Relaxed surfaces of NaPt2Al (P4/mmm)

Miller indices refer to the conventional cell with roughly a = 2.9 Å, c = 7.6 Å. A slab's termination, or an adsorbate's site, needn't be the most stable one. Unless it was free, the lattice is the bulk crystal's, which may come from another functional.

A (001) slab (2 Al, 2 Na and 4 Pt atoms), relaxed in RPBE:
8
Lattice="4.1554 0 0 0 4.1554 0 0 0 22.7443" pbc="T T F"
Na 0 0 7.639
Pt 2.078 0 9.8
Pt 0 2.078 9.8
Al 0 0 11.389
Al 2.078 2.078 11.355
Pt 2.078 0 12.944
Pt 0 2.078 12.944
Na 2.078 2.078 15.106

A (001) slab with O added as an adsorbate (4 Al, 4 Na, 1 O and 8 Pt atoms), relaxed in RPBE with the first 10 atoms held:
17
Lattice="4.1554 4.1554 0 -4.1554 4.1554 0 0 0 22.7443" pbc="T T F"
Na 0 0 6.389
Na 0 4.155 6.389
Pt 0 2.078 8.55
Pt -2.078 4.155 8.55
Pt 2.078 4.155 8.55
Pt 0 6.233 8.55
Al 0 0 10.139
Al -2.078 2.078 10.105
Al 2.078 2.078 10.105
Al 0 4.155 10.139
Pt 0 2.078 11.666
Pt -2.078 4.155 11.679
Pt 0 6.233 11.666
Pt 2.078 4.155 11.77
O 2.078 4.155 13.82
Na -2.078 2.184 13.972
Na -2.078 6.127 13.972

A (001) slab with O added as an adsorbate (4 Al, 4 Na, 1 O and 8 Pt atoms), relaxed in RPBE with the first 10 atoms held:
17
Lattice="4.1554 4.1554 0 -4.1554 4.1554 0 0 0 22.7443" pbc="T T F"
Na 0 0 6.389
Na 0 4.155 6.389
Pt 0 2.078 8.55
Pt -2.078 4.155 8.55
Pt 2.078 4.155 8.55
Pt 0 6.233 8.55
Al 0 0 10.139
Al -2.078 2.078 10.105
Al 2.078 2.078 10.105
Al 0 4.155 10.139
Pt 2.065 4.163 11.669
Pt 0.008 6.22 11.669
Pt 0.012 2.056 11.762
Pt -2.1 4.168 11.762
O 0.841 0.841 13.456
Na -2.003 2.152 13.888
Na 2.37 2.37 13.978

A (001) slab with CO added as an adsorbate (4 Al, 1 C, 4 Na, 1 O and 8 Pt atoms), relaxed in RPBE with the first 10 atoms held:
18
Lattice="4.1554 4.1554 0 -4.1554 4.1554 0 0 0 22.7443" pbc="T T F"
Na 0 0 6.389
Na 0 4.155 6.389
Pt 0 2.078 8.55
Pt -2.078 4.155 8.55
Pt 2.078 4.155 8.55
Pt 0 6.233 8.55
Al 0 0 10.139
Al -2.078 2.078 10.105
Al 2.078 2.078 10.105
Al 0 4.155 10.139
Pt -2.054 4.16 11.674
Pt -0.003 6.21 11.676
Pt -0.027 2.038 11.885
Pt 2.117 4.182 11.878
C -0.735 0.735 13.313
Na -2.052 6.221 13.939
Na -2.537 2.542 14.038
O 3.684 4.613 14.485

A (001) slab with CO added as an adsorbate (4 Al, 1 C, 4 Na, 1 O and 8 Pt atoms), relaxed in RPBE with the first 10 atoms held:
18
Lattice="4.1554 4.1554 0 -4.1554 4.1554 0 0 0 22.7443" pbc="T T F"
Na 0 0 6.389
Na 0 4.155 6.389
Pt 0 2.078 8.55
Pt -2.078 4.155 8.55
Pt 2.078 4.155 8.55
Pt 0 6.233 8.55
Al 0 0 10.139
Al -2.078 2.078 10.105
Al 2.078 2.078 10.105
Al 0 4.155 10.139
Pt -2.039 4.155 11.671
Pt 2.039 4.155 11.671
Pt 0 6.225 11.675
Pt 0 2.003 12.107
C 0 1.214 13.827
Na -2.418 2.429 13.97
Na 2.418 2.429 13.97
O 0 0.454 14.77

A (001) slab (4 Al, 4 Na and 8 Pt atoms), relaxed in RPBE with the first 10 atoms held:
16
Lattice="4.1554 4.1554 0 -4.1554 4.1554 0 0 0 22.7443" pbc="T T F"
Na 0 0 6.389
Na 0 4.155 6.389
Pt 0 2.078 8.55
Pt -2.078 4.155 8.55
Pt 2.078 4.155 8.55
Pt 0 6.233 8.55
Al 0 0 10.139
Al -2.078 2.078 10.105
Al 2.078 2.078 10.105
Al 0 4.155 10.139
Pt 0 2.078 11.691
Pt -2.078 4.155 11.691
Pt 2.078 4.155 11.691
Pt 0 6.233 11.691
Na -2.078 2.078 13.841
Na 2.077 2.078 13.842
